Relaxed structures: I41/a BaWO4(112) on Fd-3m Si(100)

1 cell of BaWO4(112) on 4 of Si(100), with [1-10] along [011]; the film is strained by +3.4% and −3.2% in the plane and +0.2% along its normal. The learned potential PET-MAD placed the film on the substrate, for up to three pairs of terminations. DFT then relaxed up to 6 Å on each side of the interface, with the rest of the substrate held and the rest of the film rigid, and the same atoms of each slab alone.

The interface (12 Ba, 8 H, 48 O, 68 Si and 12 W atoms), relaxed in r2SCAN+rVV10:
148
Lattice="7.6806 0 0 0 7.6806 0 0 0 57.6" pbc="T T F"
H 1.923 1.66 6.566
H 5.763 1.66 6.566
H 1.923 5.5 6.566
H 5.763 5.5 6.566
H 1.915 3.691 7.716
H 5.755 3.691 7.716
H 1.915 7.531 7.716
H 5.755 7.531 7.716
Si 1.92 2.223 7.94
Si 5.76 2.223 7.94
Si 1.92 6.063 7.94
Si 5.76 6.063 7.94
Si 3.839 1.895 9.231
Si 7.679 1.895 9.231
Si 3.839 5.736 9.231
Si 7.679 5.736 9.231
Si 0 3.818 10.588
Si 3.841 3.818 10.588
Si 0 7.658 10.588
Si 3.841 7.658 10.588
Si 1.92 0.002 11.944
Si 5.76 0.002 11.944
Si 1.92 3.842 11.944
Si 5.76 3.842 11.944
Si 1.92 1.92 13.298
Si 5.76 1.92 13.298
Si 1.92 5.76 13.298
Si 5.76 5.76 13.298
Si 0 1.92 14.656
Si 3.84 1.92 14.656
Si 0 5.76 14.656
Si 3.84 5.76 14.656
Si 0 0 16.014
Si 3.84 0 16.014
Si 0 3.84 16.014
Si 3.84 3.84 16.014
Si 1.92 0 17.372
Si 5.76 0 17.372
Si 1.92 3.84 17.372
Si 5.76 3.84 17.372
Si 1.92 1.92 18.729
Si 5.76 1.92 18.729
Si 1.92 5.76 18.729
Si 5.76 5.76 18.729
Si 0 1.92 20.087
Si 3.84 1.92 20.087
Si 0 5.76 20.087
Si 3.84 5.76 20.087
Si 0 0 21.445
Si 3.84 0 21.445
Si 0 3.84 21.445
Si 3.84 3.84 21.445
Si 1.92 0 22.803
Si 5.76 0 22.803
Si 1.92 3.84 22.803
Si 5.76 3.84 22.803
Si 1.92 1.92 24.16
Si 5.76 1.92 24.16
Si 1.92 5.76 24.16
Si 5.76 5.76 24.16
Si 3.83 1.93 25.463
Si 3.842 5.751 25.468
Si 0.005 1.93 25.595
Si 7.672 5.761 25.597
Si 3.883 0.003 26.761
Si 3.841 3.837 26.803
Si 7.644 0.009 27.002
Si 7.652 3.846 27.023
Si 2.026 7.639 28.197
Si 5.641 0.068 28.308
Si 1.998 3.86 28.306
Si 5.634 3.863 28.294
Si 2.73 1.871 29.34
Si 2.836 5.783 29.431
Si 5.243 5.806 29.574
Si 5.085 1.985 29.663
O 2.121 1.601 30.945
O 2.25 5.84 31.114
O 0.462 3.708 31.988
Ba 6.946 1.332 32.426
W 1.07 5.28 32.413
W 3.098 1.348 32.502
O 7.368 6.364 32.646
O 4.392 0.145 32.663
Ba 4.893 5.187 32.687
O 3.645 2.861 33.237
O 1.741 0.754 33.478
O 1.954 5.207 33.96
O 6.472 3.549 34.203
O 6.373 0.397 35.015
O 4.608 5.815 35.321
O 3.581 0.804 35.838
W 6.985 3.43 35.898
Ba 3.135 3.533 35.905
Ba 1.168 7.314 35.867
O 0.724 2.358 36.003
W 5.008 7.427 35.959
O 7.456 5.033 36.532
O 5.607 2.786 36.815
O 2.674 5.736 37.529
O 5.482 7.312 37.676
O 2.555 2.589 38.393
O 0.878 0.255 38.615
O 7.432 2.888 39.137
W 1.202 1.871 39.301
Ba 5.001 1.853 39.297
W 3.12 5.692 39.262
Ba 6.999 5.71 39.27
O 4.569 4.674 39.43
O 3.444 7.308 39.945
O 1.767 4.976 40.174
O 6.515 0.245 40.889
O 1.641 1.821 41.035
O 6.395 4.779 41.752
O 4.718 2.445 41.975
O 3.592 5.078 42.497
Ba 3.158 0.22 42.629
W 6.96 0.201 42.621
Ba 1.161 4.043 42.656
W 5.042 4.061 42.661
O 0.729 6.864 42.79
O 7.284 1.818 43.305
O 5.607 7.166 43.534
O 2.674 2.435 44.248
O 5.482 4.011 44.395
O 2.555 6.969 45.112
O 0.878 4.635 45.334
W 3.154 2.335 45.966
Ba 6.982 2.424 46.01
W 1.236 6.234 46.043
O 7.491 7.306 46.001
O 4.536 1.232 46.076
Ba 5.047 6.219 46.087
O 3.67 3.882 46.699
O 1.781 1.736 46.927
O 6.724 4.672 47.682
O 1.843 6.119 47.712
O 6.364 1.365 48.382
O 4.543 6.776 48.812
Ba 1.094 0.664 49.335
Ba 3.288 4.393 49.33
W 5.075 0.694 49.441
W 7.18 4.51 49.416
O 3.6 1.732 49.581
O 0.815 3.296 49.592
O 0.205 5.997 50.062
O 5.719 4.065 50.301
O 5.851 0.469 50.969

The strained slab of I41/a BaWO4(112) alone (12 Ba, 48 O and 12 W atoms), relaxed in r2SCAN+rVV10:
72
Lattice="7.6806 0 0 0 7.6806 0 0 0 33.6" pbc="T T F"
O 2.243 1.615 6.784
O 2.323 5.765 7.49
O 0.211 3.777 7.721
O 7.237 6.495 8.202
O 4.436 0.376 8.255
W 2.961 1.422 8.343
Ba 6.939 1.45 8.436
W 0.874 5.281 8.373
Ba 4.753 5.404 8.441
O 3.486 3.034 8.95
O 1.652 0.773 9.393
O 6.225 3.694 10.058
O 1.328 5.119 10.106
O 6.272 0.393 10.843
O 4.387 5.913 11.07
O 3.512 0.896 11.664
Ba 2.994 3.588 11.685
W 6.814 3.57 11.735
O 0.551 2.489 11.796
Ba 1.061 7.383 11.765
W 4.891 7.469 11.793
O 7.189 5.166 12.447
O 5.482 2.838 12.653
O 2.549 5.787 13.368
O 5.356 7.363 13.514
O 2.43 2.641 14.231
O 0.753 0.306 14.454
O 7.307 2.94 14.976
W 1.076 1.923 15.139
Ba 4.876 1.904 15.135
W 2.994 5.743 15.1
Ba 6.873 5.762 15.108
O 4.444 4.726 15.268
O 3.319 7.36 15.783
O 1.642 5.028 16.012
O 6.389 0.296 16.727
O 1.516 1.873 16.873
O 6.27 4.831 17.59
O 4.593 2.496 17.813
O 3.467 5.13 18.335
Ba 3.033 0.271 18.467
W 6.835 0.252 18.46
Ba 1.036 4.094 18.494
W 4.916 4.113 18.499
O 0.604 6.916 18.628
O 7.159 1.869 19.143
O 5.482 7.218 19.372
O 2.549 2.486 20.087
O 5.356 4.062 20.233
O 2.43 7.021 20.95
O 0.753 4.686 21.172
W 3.029 2.387 21.804
Ba 6.857 2.476 21.848
O 7.366 7.358 21.839
O 4.41 1.283 21.914
W 1.11 6.286 21.881
Ba 4.921 6.27 21.925
O 3.545 3.933 22.537
O 1.655 1.788 22.765
O 6.599 4.724 23.521
O 1.718 6.171 23.55
O 6.239 1.417 24.22
O 4.418 6.827 24.651
Ba 0.968 0.716 25.173
Ba 3.163 4.445 25.168
W 4.95 0.746 25.28
W 7.054 4.562 25.254
O 3.475 1.783 25.419
O 0.69 3.348 25.43
O 0.08 6.049 25.9
O 5.594 4.116 26.139
O 5.725 0.521 26.808
